Relaxed point defects in InGaN2 (I-42d)

Each is one defect in a periodic cell, named by the atoms that it adds and removes. Nearby atoms may have rearranged, and its site needn't be the most stable one. Unless it was free, the lattice is the bulk crystal's, which may come from another functional.

Ru in place of one Ga atom (Ga15In16N32Ru, atomic moments summing to 0.7 μB), relaxed in HSE06:
64
Lattice="-9.5414 0 0 0 -9.5414 0 -4.7707 -4.7707 9.3642" pbc="T T T"
Ga -7.142 -7.158 0.004
Ga -2.369 -7.167 0.013
In -9.534 -4.772 0.004
In -4.76 -4.779 0.005
Ga -7.152 -2.389 0.013
Ga -2.38 -2.398 0.005
In -9.532 -0.007 0.007
In -4.768 -0.007 0.006
N -8.171 -8.351 1.173
N -3.405 -8.359 1.178
N -6.123 -5.966 1.174
N -1.351 -5.964 1.178
N -8.173 -3.584 1.183
N -3.402 -3.587 1.176
N -6.129 -1.199 1.184
N -1.353 -1.202 1.172
Ga -2.399 -9.57 2.324
Ga -7.129 -9.522 2.333
In -4.761 -7.158 2.341
In -9.515 -7.134 2.327
Ga -7.141 -4.778 2.347
Ga -2.38 -4.777 2.347
In -9.552 -2.414 2.332
In -4.763 -2.397 2.342
N -8.347 -10.564 3.522
N -3.572 -10.574 3.519
N -10.729 -8.516 3.505
N -5.951 -8.519 3.52
N -8.338 -5.797 3.524
N -3.575 -5.798 3.513
N -10.727 -3.757 3.525
N -5.95 -3.755 3.514
Ru -9.543 -9.541 4.684
Ga -4.761 -9.548 4.688
In -7.128 -7.146 4.679
In -2.397 -7.138 4.695
Ga -9.532 -4.778 4.693
Ga -4.762 -4.776 4.688
In -7.129 -2.414 4.698
In -2.396 -2.409 4.678
N -10.55 -10.74 5.863
N -5.782 -10.745 5.857
N -8.514 -8.361 5.86
N -3.739 -8.35 5.856
N -10.559 -5.974 5.862
N -5.786 -5.966 5.864
N -8.505 -3.584 5.861
N -3.739 -3.586 5.863
Ga -4.762 -11.937 7.035
In -7.125 -9.567 7.048
In -11.94 -9.529 7.047
Ga -4.761 -7.159 7.034
In -11.923 -4.779 7.033
In -7.144 -4.777 7.038
Ga -9.51 -11.955 7.055
Ga -9.557 -7.147 7.055
N -10.732 -12.959 8.197
N -5.953 -12.958 8.205
N -13.108 -10.905 8.199
N -8.331 -10.914 8.207
N -10.733 -8.187 8.21
N -5.957 -8.183 8.198
N -13.11 -6.138 8.205
N -8.342 -6.142 8.199

Ru in place of one Ga atom (Ga15In16N32Ru, charge -3), loosely relaxed in HSE06:
64
Lattice="-9.5414 0 0 0 -9.5414 0 -4.7707 -4.7707 9.3642" pbc="T T T"
Ga -7.153 -2.398 0.017
N -8.141 -8.355 1.122
N -3.421 -8.355 1.137
N -1.347 -5.952 1.139
N -1.36 -1.218 1.142
N -6.113 -5.976 1.168
N -8.172 -3.603 1.166
N -3.397 -3.599 1.175
N -6.107 -1.21 1.159
Ga -7.15 -9.561 2.324
Ga -2.402 -9.561 2.272
In -9.501 -7.15 2.273
Ga -7.142 -4.786 2.337
Ga -2.367 -4.796 2.346
In -9.523 -2.375 2.344
In -4.766 -2.405 2.338
In -4.74 -7.159 2.351
N -10.79 -8.453 3.338
N -8.323 -10.573 3.444
N -3.561 -10.573 3.504
N -5.952 -8.527 3.49
N -8.339 -5.821 3.509
N -3.544 -5.816 3.537
N -10.712 -3.762 3.496
N -5.95 -3.768 3.504
In -7.182 -2.365 4.635
Ga -4.776 -9.55 4.673
In -11.861 -7.232 4.731
In -7.154 -7.195 4.676
Ga -9.524 -4.777 4.679
Ga -4.762 -4.79 4.671
In -11.917 -2.415 4.667
Ru -9.814 -9.345 4.831
N -5.795 -10.758 5.83
N -3.815 -8.348 5.847
N -5.801 -5.969 5.841
N -8.482 -3.596 5.839
N -3.748 -3.588 5.842
N -10.583 -10.851 5.921
N -8.525 -8.317 5.926
N -10.545 -5.928 5.87
In -11.849 -9.467 6.943
Ga -9.514 -11.986 7.033
Ga -4.75 -11.917 7.012
In -7.145 -9.569 7.014
Ga -4.787 -7.162 7.015
In -11.935 -4.776 7.018
In -7.139 -4.773 7.016
Ga -9.561 -7.144 7.054
N -10.733 -12.979 8.189
N -5.941 -12.953 8.189
N -13.087 -10.877 8.156
N -8.337 -10.928 8.186
N -10.72 -8.165 8.25
N -5.966 -8.183 8.184
N -13.115 -6.151 8.189
N -8.329 -6.121 8.203
Ga -11.905 -11.912 9.326
In -14.289 -9.537 9.328
Ga -7.137 -11.935 9.358
In -9.527 -9.558 9.357
Ga -7.155 -7.179 9.354
In -14.301 -4.783 9.363
In -9.548 -4.782 9.354

V in place of one In atom (Ga16In15N32V, charge +2), loosely relaxed in r2SCAN:
64
Lattice="-9.5414 0 0 0 -9.5414 0 -4.7707 -4.7707 9.3642" pbc="T T T"
V -9.54 -9.54 0.004
Ga -2.377 -7.173 0.043
In -4.771 -4.769 0
Ga -7.168 -2.368 0.043
N -8.35 -8.522 1.02
N -1.19 -1.014 1.016
N -3.406 -8.36 1.171
N -6.171 -5.999 1.153
N -1.352 -5.967 1.158
N -8.195 -3.573 1.161
N -3.374 -3.539 1.156
N -6.137 -1.181 1.171
Ga -7.174 -9.594 2.349
Ga -2.369 -9.493 2.347
In -9.572 -7.171 2.338
In -4.781 -7.162 2.334
Ga -7.17 -4.779 2.327
Ga -2.377 -4.765 2.327
In -9.514 -2.371 2.342
In -4.764 -2.38 2.338
N -8.361 -10.564 3.535
N -3.55 -10.549 3.49
N -10.725 -8.519 3.534
N -5.991 -8.529 3.49
N -8.369 -5.818 3.488
N -3.579 -5.79 3.48
N -5.968 -3.753 3.481
N -10.724 -3.726 3.489
Ga -4.773 -4.772 4.645
In -11.913 -11.917 4.68
Ga -9.541 -9.541 4.715
Ga -4.772 -9.539 4.681
In -7.173 -7.165 4.678
In -2.395 -7.141 4.676
Ga -9.543 -4.77 4.681
In -7.147 -2.4 4.676
N -5.797 -5.955 5.826
N -3.75 -3.586 5.824
N -5.783 -10.763 5.872
N -10.562 -10.738 5.879
N -8.525 -8.341 5.878
N -3.761 -8.315 5.872
N -10.591 -5.95 5.872
N -8.497 -3.589 5.87
Ga -9.535 -11.938 7.033
Ga -4.718 -11.944 7.011
In -7.155 -9.55 7.023
In -11.932 -9.531 7.022
Ga -9.551 -7.145 7.033
Ga -4.824 -7.139 7.014
In -7.143 -4.8 7.018
In -11.945 -4.742 7.019
N -10.745 -12.963 8.198
N -13.13 -10.905 8.188
N -8.316 -10.94 8.208
N -5.958 -8.174 8.189
N -10.773 -8.141 8.206
N -8.345 -6.12 8.2
N -13.306 -5.956 8.343
N -5.779 -13.131 8.352
Ga -11.946 -11.937 9.318
Ga -7.139 -7.142 9.319
In -4.772 -9.541 9.356
In -9.544 -4.77 9.363

V in place of one In atom (Ga16In15N32V, charge +1, atomic moments summing to 0.9 μB), relaxed in r2SCAN:
64
Lattice="-9.5414 0 0 0 -9.5414 0 -4.7707 -4.7707 9.3642" pbc="T T T"
Ga -2.373 -7.172 0.029
Ga -7.18 -2.366 0.028
V -0.004 0.001 -0.001
N -8.303 -8.474 1.026
N -1.25 -1.058 1.023
N -3.417 -8.352 1.171
N -6.166 -5.988 1.152
N -1.361 -5.959 1.166
N -8.196 -3.574 1.168
N -3.389 -3.544 1.153
N -6.137 -1.184 1.169
Ga -7.182 -9.568 2.326
Ga -2.368 -9.51 2.327
In -9.558 -7.181 2.316
In -4.784 -7.158 2.333
Ga -7.174 -4.778 2.328
Ga -2.384 -4.76 2.328
In -9.539 -2.355 2.318
In -4.769 -2.377 2.335
N -8.363 -10.559 3.517
N -3.558 -10.548 3.493
N -10.731 -8.517 3.519
N -5.993 -8.523 3.493
N -8.373 -5.816 3.489
N -3.586 -5.784 3.486
N -5.971 -3.752 3.485
N -10.731 -3.721 3.49
In -11.925 -11.918 4.685
Ga -9.546 -9.538 4.696
Ga -4.778 -9.538 4.68
In -7.172 -7.157 4.682
In -2.397 -7.144 4.666
Ga -9.55 -4.767 4.676
Ga -4.778 -4.768 4.657
In -7.157 -2.392 4.667
N -5.8 -5.954 5.835
N -3.758 -3.581 5.834
N -5.791 -10.76 5.865
N -10.565 -10.732 5.867
N -8.532 -8.342 5.866
N -3.763 -8.316 5.864
N -10.597 -5.949 5.862
N -8.502 -3.586 5.86
Ga -4.748 -11.95 7.031
Ga -9.54 -11.936 7.024
In -11.937 -9.531 7.018
In -7.161 -9.548 7.018
Ga -9.558 -7.143 7.024
Ga -4.807 -7.132 7.028
In -11.962 -4.76 7.032
In -7.135 -4.776 7.033
N -10.744 -12.957 8.185
N -13.132 -10.898 8.183
N -8.329 -10.93 8.201
N -5.968 -8.178 8.182
N -10.769 -8.147 8.2
N -8.354 -6.12 8.184
N -5.84 -13.074 8.336
N -13.256 -6.008 8.331
Ga -11.949 -11.941 9.324
Ga -7.145 -7.133 9.324
In -9.547 -9.538 9.358
In -4.778 -9.538 9.357
In -9.548 -4.768 9.357

V in place of one In atom (Ga16In15N32V, charge +2), relaxed in HSE06:
64
Lattice="-9.5414 0 0 0 -9.5414 0 -4.7707 -4.7707 9.3642" pbc="T T T"
Ga -7.163 -2.375 0.049
In -4.773 0 -0.001
Ga -2.379 -7.168 0.05
N -8.364 -8.534 1.007
N -1.183 -1.007 1.008
N -3.413 -8.357 1.171
N -6.165 -5.994 1.153
N -1.35 -5.962 1.161
N -8.195 -3.579 1.163
N -3.381 -3.545 1.154
N -6.134 -1.182 1.171
Ga -7.171 -9.594 2.348
Ga -2.372 -9.487 2.347
In -9.572 -7.172 2.33
In -4.784 -7.159 2.335
Ga -7.165 -4.781 2.335
Ga -2.377 -4.761 2.333
In -9.515 -2.372 2.332
In -4.76 -2.381 2.335
N -8.361 -10.572 3.528
N -3.553 -10.551 3.487
N -10.726 -8.51 3.53
N -5.989 -8.525 3.489
N -8.373 -5.824 3.487
N -3.582 -5.793 3.483
N -10.718 -3.72 3.491
N -5.962 -3.747 3.486
In -11.913 -11.913 4.674
Ga -9.542 -9.543 4.709
Ga -4.772 -9.54 4.683
In -7.174 -7.167 4.674
In -2.398 -7.14 4.679
Ga -9.541 -4.77 4.685
Ga -4.77 -4.771 4.654
In -7.146 -2.399 4.679
N -5.804 -5.959 5.827
N -3.743 -3.578 5.828
N -5.786 -10.766 5.873
N -10.566 -10.738 5.875
N -8.522 -8.343 5.874
N -3.759 -8.312 5.873
N -10.596 -5.951 5.874
N -8.49 -3.588 5.874
Ga -9.533 -11.935 7.034
Ga -4.713 -11.939 7.016
In -7.156 -9.554 7.019
In -11.932 -9.529 7.018
Ga -9.552 -7.148 7.033
Ga -4.829 -7.141 7.015
In -7.141 -4.804 7.022
In -11.946 -4.741 7.021
N -10.745 -12.965 8.198
N -13.124 -10.899 8.191
N -8.314 -10.934 8.21
N -5.963 -8.181 8.187
N -10.774 -8.148 8.206
N -8.345 -6.118 8.2
N -13.307 -5.947 8.35
N -5.778 -13.141 8.356
Ga -11.941 -11.935 9.319
Ga -7.143 -7.149 9.317
In -9.543 -9.54 9.361
In -4.773 -9.54 9.356
V -4.774 -4.773 9.36

V in place of one In atom (Ga16In15N32V, charge +1, atomic moments summing to 0.9 μB), relaxed in HSE06:
64
Lattice="-9.5414 0 0 0 -9.5414 0 -4.7707 -4.7707 9.3642" pbc="T T T"
Ga -2.37 -7.173 0.034
Ga -7.172 -2.371 0.035
V -0.002 -0.003 0
N -8.306 -8.479 1.026
N -1.24 -1.061 1.025
N -3.418 -8.354 1.174
N -6.157 -5.985 1.155
N -1.353 -5.96 1.168
N -8.193 -3.58 1.171
N -3.389 -3.554 1.156
N -6.13 -1.184 1.174
Ga -7.178 -9.57 2.332
Ga -2.367 -9.512 2.331
In -9.552 -7.182 2.317
In -4.782 -7.159 2.335
Ga -7.166 -4.78 2.336
Ga -2.378 -4.763 2.335
In -9.536 -2.362 2.318
In -4.764 -2.382 2.334
N -8.361 -10.569 3.517
N -3.558 -10.557 3.492
N -10.729 -8.513 3.518
N -5.986 -8.521 3.495
N -8.369 -5.822 3.492
N -3.583 -5.792 3.491
N -10.723 -3.72 3.496
N -5.961 -3.748 3.493
In -11.92 -11.919 4.682
Ga -9.543 -9.542 4.697
Ga -4.773 -9.54 4.683
In -7.169 -7.161 4.681
In -2.393 -7.146 4.674
Ga -9.542 -4.77 4.683
Ga -4.77 -4.772 4.667
In -7.152 -2.394 4.672
N -5.802 -5.96 5.84
N -3.746 -3.578 5.84
N -5.791 -10.762 5.868
N -10.566 -10.736 5.868
N -8.524 -8.345 5.866
N -3.756 -8.317 5.868
N -10.596 -5.953 5.867
N -8.492 -3.585 5.866
Ga -9.535 -11.935 7.03
Ga -4.741 -11.948 7.034
In -7.158 -9.551 7.018
In -11.932 -9.531 7.019
Ga -9.552 -7.148 7.029
Ga -4.803 -7.135 7.033
In -11.955 -4.762 7.036
In -7.132 -4.779 7.037
N -10.741 -12.962 8.189
N -13.122 -10.895 8.187
N -8.323 -10.925 8.206
N -10.765 -8.157 8.203
N -5.966 -8.186 8.184
N -8.348 -6.12 8.191
N -5.837 -13.081 8.337
N -13.247 -6.004 8.336
Ga -11.943 -11.943 9.33
Ga -7.142 -7.141 9.328
In -9.544 -9.54 9.36
In -4.772 -9.54 9.359
In -9.544 -4.771 9.36

Mn in place of one Ga atom (Ga15In16MnN32, charge +4), loosely relaxed in r2SCAN:
64
Lattice="-9.5414 0 0 0 -9.5414 0 -4.7707 -4.7707 9.3642" pbc="T T T"
Ga -2.369 -7.166 0.004
In -4.768 -4.772 0.025
N -8.196 -8.353 1.163
N -3.392 -8.358 1.186
N -6.141 -5.965 1.175
N -1.361 -5.974 1.191
N -8.184 -3.565 1.187
N -3.402 -3.575 1.178
N -6.155 -1.191 1.186
N -1.343 -1.187 1.164
Ga -2.428 -9.613 2.293
Ga -7.12 -9.477 2.296
In -9.495 -7.118 2.307
In -4.767 -7.15 2.328
Ga -7.154 -4.775 2.335
Ga -2.389 -4.769 2.342
In -9.581 -2.422 2.312
In -4.777 -2.397 2.329
N -3.573 -10.554 3.519
N -5.976 -8.529 3.521
N -8.354 -5.794 3.526
N -3.574 -5.799 3.508
N -10.729 -3.742 3.53
N -5.972 -3.744 3.508
N -8.465 -10.421 3.646
N -10.62 -8.66 3.666
In -7.116 -7.121 4.639
In -2.428 -2.417 4.643
Mn -9.54 -9.543 4.683
Ga -4.773 -9.544 4.679
In -2.421 -7.11 4.729
Ga -9.539 -4.77 4.683
Ga -4.771 -4.772 4.681
In -7.122 -2.428 4.726
N -10.433 -10.627 5.715
N -8.655 -8.461 5.714
N -5.795 -10.73 5.838
N -3.749 -8.352 5.832
N -10.553 -5.972 5.843
N -8.529 -3.57 5.843
N -5.801 -5.967 5.854
N -3.746 -3.572 5.853
Ga -4.774 -11.932 7.023
In -7.121 -9.583 7.05
In -11.96 -9.502 7.044
Ga -4.772 -7.155 7.019
In -11.936 -4.767 7.027
In -7.15 -4.775 7.031
Ga -9.48 -11.964 7.06
Ga -9.606 -7.124 7.061
N -10.739 -12.933 8.172
N -5.969 -12.944 8.186
N -13.105 -10.896 8.171
N -8.35 -10.892 8.197
N -10.732 -8.196 8.196
N -5.977 -8.177 8.173
N -8.358 -6.155 8.176
N -13.115 -6.143 8.181
In -4.768 -4.772 9.326
Ga -11.919 -11.91 9.356
In -4.774 -9.541 9.357
Ga -11.942 -7.152 9.362
Ga -7.164 -7.173 9.358
In -9.547 -4.77 9.357

Mn in place of one Ga atom (Ga15In16MnN32, charge +2, atomic moments summing to 1.9 μB), loosely relaxed in r2SCAN:
64
Lattice="-9.5414 0 0 0 -9.5414 0 -4.7707 -4.7707 9.3642" pbc="T T T"
Ga -2.372 -7.164 0.005
In -4.77 -4.771 0.014
In -0.002 -4.772 -0.001
Ga -7.169 -2.382 0.002
N -3.391 -8.36 1.186
N -8.189 -8.346 1.158
N -6.139 -5.961 1.174
N -1.358 -5.974 1.189
N -8.186 -3.566 1.186
N -3.404 -3.58 1.177
N -6.157 -1.186 1.185
N -1.355 -1.195 1.159
Ga -2.397 -9.591 2.324
Ga -7.15 -9.497 2.324
In -4.769 -7.155 2.335
In -9.514 -7.145 2.332
Ga -7.158 -4.773 2.343
Ga -2.384 -4.771 2.346
In -9.569 -2.398 2.331
In -4.775 -2.389 2.334
N -3.579 -10.562 3.512
N -5.97 -8.522 3.513
N -8.354 -5.794 3.521
N -3.572 -5.803 3.512
N -10.731 -3.744 3.523
N -5.971 -3.743 3.512
N -8.428 -10.475 3.592
N -10.653 -8.611 3.598
Mn -9.538 -9.544 4.682
Ga -4.772 -9.543 4.676
In -11.935 -7.141 4.706
In -7.141 -7.144 4.655
Ga -9.54 -4.77 4.684
Ga -4.77 -4.773 4.679
In -7.144 -2.404 4.703
In -2.402 -2.395 4.657
N -10.481 -10.657 5.767
N -5.796 -10.732 5.84
N -8.607 -8.425 5.764
N -3.749 -8.351 5.837
N -10.561 -5.966 5.848
N -8.523 -3.572 5.848
N -3.744 -3.57 5.85
N -5.802 -5.97 5.851
Ga -9.498 -11.935 7.036
Ga -4.775 -11.927 7.019
In -7.145 -9.569 7.029
In -11.939 -9.514 7.027
Ga -4.771 -7.161 7.017
Ga -9.587 -7.145 7.038
In -11.929 -4.769 7.023
In -7.157 -4.773 7.024
N -10.734 -12.929 8.175
N -5.967 -12.946 8.186
N -13.108 -10.895 8.173
N -8.343 -10.9 8.203
N -10.739 -8.186 8.198
N -5.977 -8.185 8.175
N -8.357 -6.154 8.177
N -13.119 -6.14 8.182
In -4.77 -4.773 9.34
Ga -11.922 -11.913 9.358
Ga -7.162 -7.17 9.359
In -9.546 -4.769 9.361

Mn in place of one Ga atom (Ga15In16MnN32, atomic moments summing to 3.7 μB), loosely relaxed in r2SCAN:
64
Lattice="-9.5414 0 0 0 -9.5414 0 -4.7707 -4.7707 9.3642" pbc="T T T"
In -4.773 -9.539 0.006
Ga -2.378 -7.159 0.008
In -4.77 -4.772 0.005
Ga -7.161 -2.387 0.005
N -8.176 -8.347 1.158
N -3.411 -8.347 1.175
N -6.136 -5.966 1.169
N -1.363 -5.949 1.162
N -8.18 -3.594 1.159
N -3.407 -3.576 1.171
N -6.134 -1.195 1.171
N -1.367 -1.196 1.157
Ga -7.17 -9.55 2.33
Ga -2.374 -9.54 2.329
In -4.779 -7.16 2.347
In -9.535 -7.143 2.32
Ga -7.155 -4.774 2.34
Ga -2.388 -4.77 2.343
In -9.549 -2.402 2.32
In -4.766 -2.382 2.346
N -8.38 -10.58 3.485
N -3.565 -10.555 3.513
N -10.707 -8.509 3.491
N -5.979 -8.53 3.514
N -8.351 -5.793 3.514
N -3.583 -5.793 3.508
N -10.734 -3.751 3.517
N -5.963 -3.749 3.507
In -11.905 -11.913 4.684
Mn -9.547 -9.538 4.704
Ga -4.769 -9.542 4.681
In -11.911 -7.158 4.665
In -7.178 -7.17 4.682
Ga -9.541 -4.772 4.686
Ga -4.772 -4.77 4.674
In -7.173 -2.384 4.664
N -5.804 -10.734 5.843
N -3.739 -8.348 5.843
N -5.8 -5.972 5.845
N -3.746 -3.568 5.843
N -10.507 -10.725 5.881
N -8.577 -8.353 5.881
N -10.57 -5.958 5.857
N -8.514 -3.583 5.855
Ga -9.519 -11.95 7.048
Ga -4.777 -11.924 7.013
In -7.172 -9.554 7.022
In -11.914 -9.53 7.024
Ga -4.769 -7.161 7.013
Ga -9.562 -7.135 7.049
In -11.935 -4.77 7.02
In -7.151 -4.771 7.022
N -10.74 -12.955 8.193
N -5.962 -12.946 8.192
N -13.115 -10.904 8.177
N -8.344 -10.912 8.21
N -10.738 -8.173 8.208
N -5.973 -8.178 8.176
N -13.124 -6.138 8.191
N -8.348 -6.125 8.198
In -4.773 -9.542 9.343
Ga -11.925 -11.924 9.357
Ga -7.159 -7.159 9.358
In -4.771 -4.772 9.361

Mn in place of one Ga atom (Ga15In16MnN32, charge -1, atomic moments summing to 4.5 μB), relaxed in r2SCAN:
64
Lattice="-9.5414 0 0 0 -9.5414 0 -4.7707 -4.7707 9.3642" pbc="T T T"
Ga -7.159 -7.16 0.001
Ga -2.388 -7.154 -0.001
Ga -7.151 -2.392 -0.001
Ga -2.379 -2.383 0.001
In -9.542 -0.001 0.004
N -8.173 -8.354 1.171
N -3.426 -8.342 1.154
N -6.135 -5.96 1.164
N -1.369 -5.952 1.158
N -8.175 -3.589 1.16
N -3.408 -3.582 1.164
N -6.117 -1.199 1.151
N -1.37 -1.187 1.17
Ga -7.141 -9.56 2.33
Ga -2.403 -9.528 2.33
In -9.549 -7.161 2.336
In -4.768 -7.148 2.339
Ga -7.157 -4.772 2.338
Ga -2.386 -4.772 2.339
In -9.537 -2.383 2.338
In -4.776 -2.395 2.337
N -8.292 -10.613 3.445
N -10.797 -8.468 3.447
N -3.591 -10.566 3.504
N -5.954 -8.518 3.505
N -8.353 -5.792 3.504
N -3.582 -5.784 3.511
N -10.732 -3.754 3.507
N -5.959 -3.761 3.51
In -2.384 -11.925 4.681
Mn -9.55 -9.535 4.674
Ga -4.771 -9.543 4.683
In -7.16 -7.16 4.683
In -2.382 -7.159 4.677
Ga -9.539 -4.773 4.683
Ga -4.77 -4.772 4.681
In -7.161 -2.382 4.67
N -3.762 -3.577 5.849
N -10.618 -10.801 5.913
N -5.793 -10.738 5.856
N -8.47 -8.282 5.912
N -3.753 -8.346 5.857
N -10.565 -5.96 5.86
N -5.783 -5.964 5.85
N -8.517 -3.58 5.856
Ga -9.56 -11.944 7.034
Ga -4.771 -11.927 7.026
In -11.923 -9.549 7.019
In -7.163 -9.533 7.016
Ga -4.773 -7.157 7.027
Ga -9.521 -7.142 7.038
In -11.937 -4.768 7.017
In -7.15 -4.776 7.017
N -10.749 -12.968 8.209
N -5.968 -12.949 8.195
N -13.129 -10.908 8.205
N -8.348 -10.912 8.189
N -10.736 -8.173 8.189
N -5.959 -8.175 8.202
N -13.117 -6.135 8.197
N -8.337 -6.113 8.213
In -9.542 -9.542 9.351
In -4.772 -9.54 9.363
In -9.543 -4.769 9.362

Mn in place of one Ga atom (Ga15In16MnN32, charge +1, atomic moments summing to 2.8 μB), loosely relaxed in r2SCAN:
64
Lattice="-9.5414 0 0 0 -9.5414 0 -4.7707 -4.7707 9.3642" pbc="T T T"
Ga -2.374 -7.162 0.006
In -4.768 -4.773 0.01
Ga -7.169 -2.382 0.007
N -3.414 -8.354 1.164
N -8.182 -8.341 1.158
N -6.14 -5.957 1.175
N -1.362 -5.953 1.168
N -8.187 -3.566 1.19
N -3.408 -3.575 1.175
N -6.157 -1.192 1.19
N -1.365 -1.193 1.151
Ga -2.394 -9.556 2.312
Ga -7.161 -9.507 2.332
In -4.772 -7.156 2.336
In -9.534 -7.143 2.321
Ga -2.386 -4.766 2.343
In -9.569 -2.384 2.333
In -4.772 -2.384 2.344
Ga -7.158 -4.77 2.35
N -3.569 -10.557 3.509
N -10.69 -8.556 3.505
N -5.969 -8.523 3.514
N -8.353 -5.799 3.519
N -3.579 -5.793 3.507
N -10.731 -3.744 3.524
N -5.972 -3.738 3.518
N -8.421 -10.491 3.565
In -11.92 -11.917 4.675
In -7.163 -11.925 4.694
Mn -9.558 -9.539 4.683
Ga -4.766 -9.543 4.677
In -7.162 -7.166 4.673
In -2.379 -7.156 4.666
Ga -9.538 -4.774 4.686
Ga -4.772 -4.77 4.679
N -10.47 -10.695 5.834
N -5.792 -10.734 5.844
N -8.574 -8.434 5.819
N -3.738 -8.349 5.836
N -10.562 -5.975 5.846
N -5.801 -5.974 5.847
N -3.739 -3.57 5.847
N -8.519 -3.579 5.855
Ga -4.77 -11.926 7.018
In -7.149 -9.567 7.036
In -11.925 -9.525 7.023
Ga -9.576 -7.162 7.032
Ga -4.766 -7.163 7.013
In -11.927 -4.776 7.017
In -7.154 -4.776 7.024
Ga -9.509 -11.946 7.052
N -10.738 -12.949 8.187
N -5.962 -12.948 8.187
N -13.106 -10.896 8.177
N -8.342 -10.908 8.211
N -10.742 -8.183 8.207
N -5.968 -8.181 8.178
N -8.358 -6.155 8.177
N -13.12 -6.139 8.186
Ga -11.919 -11.918 9.359
In -4.767 -9.536 9.358
Ga -7.16 -7.169 9.354
In -9.551 -4.782 9.362
In -4.768 -4.772 9.35

Mn in place of one Ga atom (Ga15In16MnN32, charge +3, atomic moments summing to 1 μB), loosely relaxed in r2SCAN:
64
Lattice="-9.5414 0 0 0 -9.5414 0 -4.7707 -4.7707 9.3642" pbc="T T T"
Ga -2.369 -7.162 0
In -4.771 -4.768 0.015
N -3.39 -8.354 1.182
N -8.195 -8.347 1.16
N -6.141 -5.959 1.172
N -1.36 -5.97 1.186
N -8.19 -3.563 1.183
N -3.407 -3.574 1.174
N -6.16 -1.184 1.18
N -1.352 -1.188 1.161
Ga -2.412 -9.597 2.313
Ga -7.138 -9.486 2.312
In -4.769 -7.152 2.327
In -9.51 -7.131 2.322
Ga -7.16 -4.77 2.335
Ga -2.388 -4.765 2.34
In -9.575 -2.405 2.325
In -4.78 -2.387 2.326
N -3.584 -10.558 3.509
N -5.971 -8.52 3.511
N -8.356 -5.79 3.522
N -3.575 -5.798 3.504
N -10.733 -3.741 3.525
N -5.974 -3.74 3.503
N -8.456 -10.443 3.602
N -10.632 -8.633 3.619
In -7.128 -7.131 4.64
In -2.418 -2.398 4.644
Mn -9.539 -9.54 4.678
Ga -4.774 -9.54 4.671
In -2.411 -7.122 4.715
Ga -9.542 -4.766 4.683
Ga -4.773 -4.767 4.676
In -7.136 -2.414 4.711
N -10.452 -10.639 5.745
N -8.641 -8.444 5.741
N -5.797 -10.73 5.833
N -3.752 -8.347 5.829
N -10.562 -5.965 5.843
N -5.804 -5.966 5.847
N -8.523 -3.572 5.843
N -3.744 -3.568 5.846
Ga -9.492 -11.943 7.038
Ga -4.775 -11.927 7.016
In -7.134 -9.571 7.03
In -11.952 -9.511 7.025
Ga -4.775 -7.154 7.014
Ga -9.6 -7.134 7.044
In -11.933 -4.763 7.023
In -7.156 -4.774 7.026
N -10.735 -12.927 8.171
N -5.967 -12.943 8.182
N -13.109 -10.894 8.169
N -8.348 -10.89 8.193
N -10.741 -8.191 8.192
N -5.981 -8.178 8.17
N -8.361 -6.154 8.174
N -13.122 -6.138 8.177
In -4.771 -4.771 9.332
Ga -11.922 -11.907 9.354
In -4.774 -9.539 9.356
Ga -7.167 -7.169 9.356
Ga -11.947 -7.148 9.361
In -9.547 -4.767 9.357

Mn in place of one Ga atom (Ga15In16MnN32, charge +3, atomic moments summing to 1.2 μB), loosely relaxed in HSE06:
64
Lattice="-9.5414 0 0 0 -9.5414 0 -4.7707 -4.7707 9.3642" pbc="T T T"
Ga -2.378 -7.16 0.001
In -4.774 -4.764 0.009
Ga -7.17 -2.384 0
N -3.395 -8.355 1.181
N -8.192 -8.346 1.159
N -6.132 -5.959 1.171
N -1.354 -5.973 1.179
N -8.195 -3.563 1.18
N -3.405 -3.578 1.173
N -6.152 -1.183 1.182
N -1.354 -1.185 1.158
Ga -2.404 -9.583 2.319
Ga -7.147 -9.494 2.321
In -4.768 -7.154 2.334
In -9.519 -7.142 2.329
Ga -7.168 -4.764 2.338
Ga -2.383 -4.771 2.345
In -9.572 -2.393 2.329
In -4.785 -2.385 2.331
N -3.578 -10.565 3.504
N -5.968 -8.513 3.506
N -8.355 -5.798 3.518
N -3.571 -5.808 3.508
N -10.732 -3.74 3.52
N -5.97 -3.735 3.506
N -8.436 -10.48 3.598
N -10.647 -8.592 3.601
Mn -9.542 -9.539 4.679
Ga -4.779 -9.537 4.671
In -11.935 -7.142 4.703
In -7.146 -7.145 4.653
Ga -9.55 -4.769 4.684
Ga -4.774 -4.77 4.677
In -7.155 -2.394 4.695
In -2.397 -2.388 4.655
N -10.494 -10.653 5.758
N -5.801 -10.734 5.832
N -8.594 -8.426 5.754
N -3.747 -8.348 5.834
N -10.569 -5.966 5.849
N -5.808 -5.969 5.845
N -8.515 -3.571 5.844
N -3.737 -3.569 5.845
Ga -9.505 -11.935 7.032
Ga -4.771 -11.92 7.016
In -7.151 -9.562 7.017
In -11.94 -9.514 7.021
Ga -4.78 -7.156 7.016
Ga -9.589 -7.141 7.038
In -11.932 -4.766 7.02
In -7.161 -4.776 7.019
N -10.734 -12.933 8.172
N -5.967 -12.948 8.177
N -13.107 -10.89 8.171
N -8.343 -10.894 8.19
N -10.738 -8.189 8.193
N -5.986 -8.187 8.17
N -13.119 -6.134 8.18
N -8.358 -6.142 8.174
In -4.773 -4.768 9.342
Ga -11.93 -11.912 9.355
In -4.774 -9.536 9.356
Ga -7.166 -7.158 9.356
In -9.55 -4.769 9.359
